Relaxed structures: amorphous Co73Nb16Si11

A learned potential made each cell by melting and quenching, and DFT then relaxed it at 0 K.

A cell of the glass, with its volume free (Co72Nb16Si11), relaxed in r2SCAN:
99
Lattice="10.6017 0 0 0 10.6017 0 0 0 10.6017" pbc="T T T"
Co 1.471 3.148 0.116
Co 7.003 7.794 0.106
Co 2.042 9.349 0.114
Co 6.631 10.126 0.212
Nb 9.578 8.867 0.526
Co 6.575 2.061 0.592
Co 5.074 5.744 0.623
Nb 4.607 8.505 0.71
Co 9.37 3.009 0.855
Co 0.8 7.154 0.987
Co 4.666 0.635 1.137
Nb 0.028 0.923 1.114
Co 10.5 5.024 1.124
Co 8.589 6.449 1.308
Si 2.56 1.319 1.41
Co 2.439 5.192 1.429
Nb 7.135 4.327 1.536
Nb 4.263 3.382 1.6
Co 8.14 0.372 1.769
Co 6.294 6.995 2.255
Co 2.654 7.574 2.343
Si 1.198 9.351 2.273
Co 0.905 3.236 2.417
Co 8.045 8.608 2.508
Co 5.983 9.636 2.535
Co 4.328 5.775 2.848
Si 9.972 7.325 2.911
Co 3.426 10.015 2.863
Nb 6.242 1.615 3.041
Co 9.396 4.58 3.098
Co 9.132 2.04 3.17
Co 1.089 5.642 3.276
Co 9.912 10.023 3.258
Co 3.785 1.693 3.581
Co 4.559 8.019 3.572
Nb 1.276 1.031 3.835
Co 2.69 4.056 3.796
Co 8.001 6.327 3.753
Si 7.404 3.751 3.968
Co 5.03 3.747 4.061
Co 7.67 10.509 4.111
Co 1.024 8.005 4.234
Co 6.672 8.306 4.411
Co 5.856 5.963 4.686
Co 2.983 6.531 4.662
Co 5.091 10.17 4.715
Co 9.057 8.537 4.889
Nb 0.068 3.353 5.001
Co 3.006 8.904 5.128
Si 9.56 0.761 5.215
Nb 10.154 6.181 5.415
Co 7.849 2.196 5.502
Co 2.959 0.482 5.558
Co 0.561 9.681 5.65
Co 2.939 2.827 5.72
Co 8.092 4.749 5.733
Nb 5.382 1.781 5.944
Co 1.778 5.041 5.888
Co 4.167 4.881 5.99
Si 7.633 7.014 6.118
Nb 4.887 7.685 6.444
Nb 7.202 9.817 6.491
Co 0.927 1.486 6.642
Co 1.782 7.5 6.66
Co 4.557 10.105 7.133
Co 9.634 3.365 7.244
Co 6.07 5.493 7.301
Co 9.844 0.023 7.391
Si 7.062 3.42 7.368
Nb 9.786 8.115 7.537
Co 8.19 1.418 7.694
Co 3.368 1.478 7.742
Nb 1.952 9.887 7.721
Co 8.656 5.466 7.847
Co 0.467 5.739 7.752
Co 4.608 3.566 7.873
Nb 1.77 3.451 8.025
Co 3.019 5.948 8
Co 7.39 7.491 8.343
Co 3.535 8.245 8.606
Nb 6.006 1.173 8.813
Co 5.758 9.035 8.837
Si 8.094 9.718 8.962
Co 10.357 1.936 9.09
Co 5.198 6.629 9.119
Co 1.129 7.788 9.161
Si 10.063 4.215 9.445
Co 10.588 10.113 9.44
Co 8 3.258 9.453
Co 1.849 1.039 9.635
Co 3.945 10.445 9.597
Si 5.783 3.833 9.847
Co 9.638 6.541 9.793
Si 3.417 4.572 9.867
Co 1.285 5.498 9.896
Co 7.39 5.616 9.867
Co 3.869 2.292 9.962
Co 8.51 0.998 10.161
Co 3.013 6.906 10.442

A cell of the glass, with its volume free (Co74Nb16Si11), relaxed in r2SCAN:
101
Lattice="10.6526 0 0 0 10.6526 0 0 0 10.6526" pbc="T T T"
Co 6.499 7.362 0.056
Co 3.444 2.024 0.22
Co 1.483 0.411 0.281
Co 5.353 3.472 0.321
Co 2.481 5.888 0.32
Co 5.648 0.768 0.418
Co 10.177 8.872 0.35
Co 7.352 9.441 0.532
Co 4.93 9.094 0.849
Co 0.362 6.674 0.923
Nb 2.315 8.516 1.042
Co 7.915 0.93 1.059
Co 8.927 4.927 1.248
Co 9.822 2.426 1.299
Co 6.628 5.427 1.271
Co 0.598 4.397 1.379
Co 4.375 6.663 1.445
Co 8.717 7.248 1.621
Co 3.598 0.257 1.779
Co 7.362 3.192 1.804
Co 10.394 0.167 1.931
Co 1.441 1.987 1.912
Nb 3.179 3.953 1.87
Co 5.07 2.039 2.396
Co 8.613 9.508 2.422
Nb 6.419 7.749 2.608
Co 6.192 10.322 2.579
Co 0.097 8.395 2.756
Co 5.354 4.447 2.909
Co 3.925 8.484 3.007
Co 1.7 10.382 3.005
Co 10.181 6.021 3.136
Co 8.499 1.163 3.182
Nb 2.187 6.501 3.25
Co 7.614 5.461 3.451
Nb 9.411 3.615 3.564
Co 1.262 3.796 3.565
Co 2.779 1.917 3.787
Co 0.269 1.586 4.005
Co 6.89 2.958 3.987
Co 4.762 6.366 4.05
Co 8.577 7.764 4.092
Nb 4.079 10.492 4.335
Co 6.24 0.861 4.606
Si 4.667 2.76 4.636
Co 1.91 8.769 4.584
Co 10.21 9.973 4.647
Si 7.929 9.976 4.658
Co 6.018 8.8 4.809
Co 3.194 4.611 4.85
Si 0.069 7.47 5.049
Co 0.763 5.219 5.19
Si 6.753 6.67 5.341
Si 3.899 8.005 5.34
Co 9.144 5.728 5.428
Co 8.452 1.539 5.455
Co 5.684 4.662 5.53
Co 1.835 0.273 5.566
Si 7.904 3.883 5.72
Co 1.874 2.615 5.846
Co 10.164 3.376 6.003
Co 2.147 6.852 6.19
Co 4.058 1.204 6.329
Si 10.519 1.2 6.286
Co 6.189 2.482 6.466
Nb 8.498 8.113 6.665
Co 0.816 9.01 6.711
Nb 6.555 10.536 6.916
Co 3.949 3.453 6.957
Co 5.487 8.2 7.094
Nb 4.322 6.035 7.23
Co 7.464 5.493 7.264
Nb 1.715 4.529 7.383
Co 10.558 6.667 7.393
Co 9.125 10.486 7.386
Nb 3.475 9.642 7.464
Si 9.594 4.699 7.784
Nb 8.218 2.39 7.892
Co 0.989 0.397 8.073
Co 0.164 2.574 8.288
Co 5.736 4.108 8.312
Co 2.631 1.914 8.394
Si 6.652 7.083 8.561
Si 10.266 8.792 8.604
Nb 1.895 7.077 8.749
Nb 5.13 1.676 8.753
Co 8.041 8.904 9.045
Co 7.39 0.492 9.283
Co 5.69 9.513 9.265
Co 3.356 4.051 9.381
Co 1.671 9.329 9.382
Co 4.146 7.758 9.549
Co 0.627 5.055 9.591
Co 7.32 4.967 9.727
Nb 9.151 6.647 9.677
Nb 9.755 0.563 9.905
Co 9.426 3.632 9.994
Co 3.611 10.408 9.96
Si 4.899 5.627 10.069
Co 7.352 2.632 10.223
Co 1.294 2.846 10.311

A cell of the glass, with its volume free (Co72Nb16Si11), relaxed in r2SCAN:
99
Lattice="10.6021 0 0 0 10.6021 0 0 0 10.6021" pbc="T T T"
Co 9.915 6.736 0.047
Si 4.09 8.672 0.012
Co 10.471 9.022 0.255
Co 0.607 0.74 0.544
Co 9.752 2.532 0.619
Co 1.971 2.901 0.575
Nb 7.2 2.193 0.71
Co 2.248 9.598 0.834
Co 8.847 10.484 0.836
Co 5.873 7.762 1.145
Si 6.702 9.908 1.059
Co 1.226 5.507 1.275
Si 5.055 5.622 1.343
Co 4.546 3.228 1.477
Co 3.227 7.107 1.475
Co 8.452 8.021 1.74
Co 6.887 4.382 1.923
Nb 9.319 5.133 2.032
Si 5.172 1.136 2.09
Co 4.583 9.554 2.066
Co 0.536 3.186 2.423
Nb 0.456 7.591 2.409
Si 9.607 1.067 2.487
Nb 2.562 1.166 2.515
Co 0.644 10.08 2.68
Nb 2.947 4.739 2.834
Co 6.942 6.45 2.828
Si 2.697 8.88 2.947
Co 7.26 0.618 2.985
Co 8.663 2.937 2.99
Co 4.665 6.933 3.34
Co 6.55 8.772 3.299
Si 6.469 2.745 3.428
Co 8.947 9.595 3.708
Co 4.24 2.586 3.815
Co 0.682 5.415 3.753
Co 8.982 6.881 3.948
Co 5.259 4.807 4.09
Co 4.789 0.201 4.167
Co 1.827 3.186 4.346
Co 2.322 7.214 4.447
Co 7.56 4.666 4.476
Nb 0.329 1.067 4.668
Co 4.432 8.554 4.838
Co 2.32 9.917 4.822
Co 8.248 1.657 4.996
Nb 9.9 3.909 4.969
Co 0.219 8.983 5.034
Co 6.552 7.064 5.17
Si 3.004 1.505 5.348
Nb 6.816 10.009 5.481
Si 0.029 6.814 5.556
Co 8.557 8.173 5.841
Co 3.814 3.792 5.871
Nb 5.737 2.158 5.962
Nb 1.863 5.147 6.028
Co 4.211 6.313 5.979
Co 6.121 5.031 6.347
Co 9.366 10.324 6.298
Co 8.606 5.78 6.426
Co 4.077 10.322 6.371
Co 1.449 2.702 6.685
Co 7.924 3.369 6.74
Nb 2.384 8.034 6.873
Co 9.873 1.863 6.977
Co 5.285 8.368 7.065
Nb 1.385 0.201 7.152
Co 7.757 1.079 7.377
Co 10.238 4.062 7.542
Co 3.774 1.766 7.673
Co 7.135 7.129 7.814
Co 7.673 9.371 7.801
Co 0.469 6.236 7.871
Nb 10.088 8.37 7.928
Co 5.639 0.14 7.973
Co 4.676 4.148 8.046
Co 2.845 5.793 8.202
Co 7.092 4.695 8.41
Co 2.358 3.535 8.578
Co 3.622 9.633 8.618
Co 6.208 2.35 8.716
Si 8.959 5.98 8.758
Co 0.55 2.02 9.048
Co 8.733 2.534 8.996
Co 9.641 0.136 9.064
Nb 4.901 6.576 9.155
Co 1.32 9.674 9.231
Co 6.001 8.88 9.422
Co 7.335 0.342 9.601
Co 2.598 1.006 9.797
Si 4.196 2.698 9.909
Nb 0.335 4.485 9.932
Nb 1.814 7.249 9.945
Co 8.262 8.555 10.02
Co 5.828 4.297 10.293
Co 8.365 4.401 10.404
Co 4.837 0.441 10.46
Co 3.265 4.864 10.513
Co 7.267 6.407 10.527

A cell of the glass, with its volume free (Co74Nb16Si11), relaxed in r2SCAN:
101
Lattice="10.6448 0 0 0 10.6448 0 0 0 10.6448" pbc="T T T"
Co 9.793 4.283 0.085
Co 9.114 6.676 0.112
Co 4.413 0.529 0.223
Co 10.504 1.87 0.343
Co 5.642 4.317 0.349
Co 6.746 6.747 0.263
Co 5.406 8.823 0.276
Co 4.445 6.453 0.419
Co 10.408 10.195 0.425
Co 1.454 3.905 0.522
Co 8.006 8.968 0.547
Nb 0.438 7.874 0.814
Co 2.171 10.251 0.918
Si 6.64 0.241 1.082
Co 2.144 6.055 1.122
Nb 8.089 2.688 1.243
Co 7.87 5.185 1.441
Co 3.302 8.285 1.43
Co 3.681 4.283 1.473
Co 5.156 2.307 1.69
Nb 2.532 2.02 1.828
Co 8.9 0.418 1.949
Co 10.633 3.072 2.326
Co 4.724 10.177 2.312
Co 0.593 0.673 2.448
Nb 10.134 5.538 2.446
Si 8.668 7.89 2.384
Nb 5.921 7.797 2.456
Co 5.996 4.585 2.672
Co 3.878 6.171 2.809
Co 0.032 9.209 3.061
Co 7.328 9.852 3.094
Co 1.602 7.273 3.236
Co 1.863 4.694 3.272
Co 2.296 9.876 3.359
Nb 6.611 1.744 3.518
Co 7.641 6.146 3.488
Co 8.404 3.74 3.593
Co 3.865 1.092 3.783
Co 3.843 8.27 3.891
Nb 4.064 3.56 4.004
Nb 9.583 1.551 4.166
Co 1.592 2.307 4.16
Co 9.88 7.362 4.262
Si 5.464 10.003 4.533
Si 0.108 3.937 4.624
Co 5.527 6.293 4.658
Co 6.332 4.085 5.002
Si 2.992 6.233 5.001
Nb 7.423 8.237 5.034
Co 9.611 9.657 5.083
Co 1.106 0.219 5.219
Co 7.527 0.232 5.417
Nb 8.568 5.501 5.527
Co 1.429 8.282 5.456
Co 0.624 5.943 5.577
Co 5.452 1.47 5.688
Co 3.436 10.124 5.662
Co 3.017 1.74 5.893
Si 7.785 2.576 5.923
Co 2.439 4.19 5.876
Co 4.497 7.9 6.078
Co 9.517 1.072 6.608
Si 4.592 3.332 6.587
Co 9.487 7.695 6.637
Co 0.883 2.301 6.667
Co 9.718 3.799 6.725
Co 4.865 5.542 6.808
Co 5.811 9.706 6.899
Co 6.873 6.939 7.024
Co 0.258 9.676 7.123
Co 2.596 6.531 7.28
Co 7.205 4.32 7.386
Si 2.719 8.87 7.451
Co 2.06 0.46 7.642
Si 1.025 4.782 7.581
Nb 8.288 9.818 7.572
Co 6.989 1.292 7.667
Si 0.67 7.458 8.039
Nb 4.514 1.003 8.149
Co 2.8 2.875 8.065
Nb 9.114 5.881 8.388
Nb 4.811 7.768 8.627
Nb 8.841 2.558 8.703
Co 5.405 3.486 8.659
Co 10.494 0.669 8.83
Co 6.001 5.727 8.972
Co 0.662 3.147 9.078
Co 7.423 7.979 9.064
Nb 3.31 5.041 9.264
Co 9.668 8.711 9.267
Co 6.257 10.168 9.313
Co 1.244 9.494 9.37
Co 3.492 9.7 9.513
Co 0.714 5.77 9.683
Co 2.461 7.481 9.802
Co 2.039 1.27 9.858
Si 7.592 4.407 9.904
Co 8.402 0.444 10.051
Co 6.359 1.95 10.088
Co 3.871 2.719 10.26
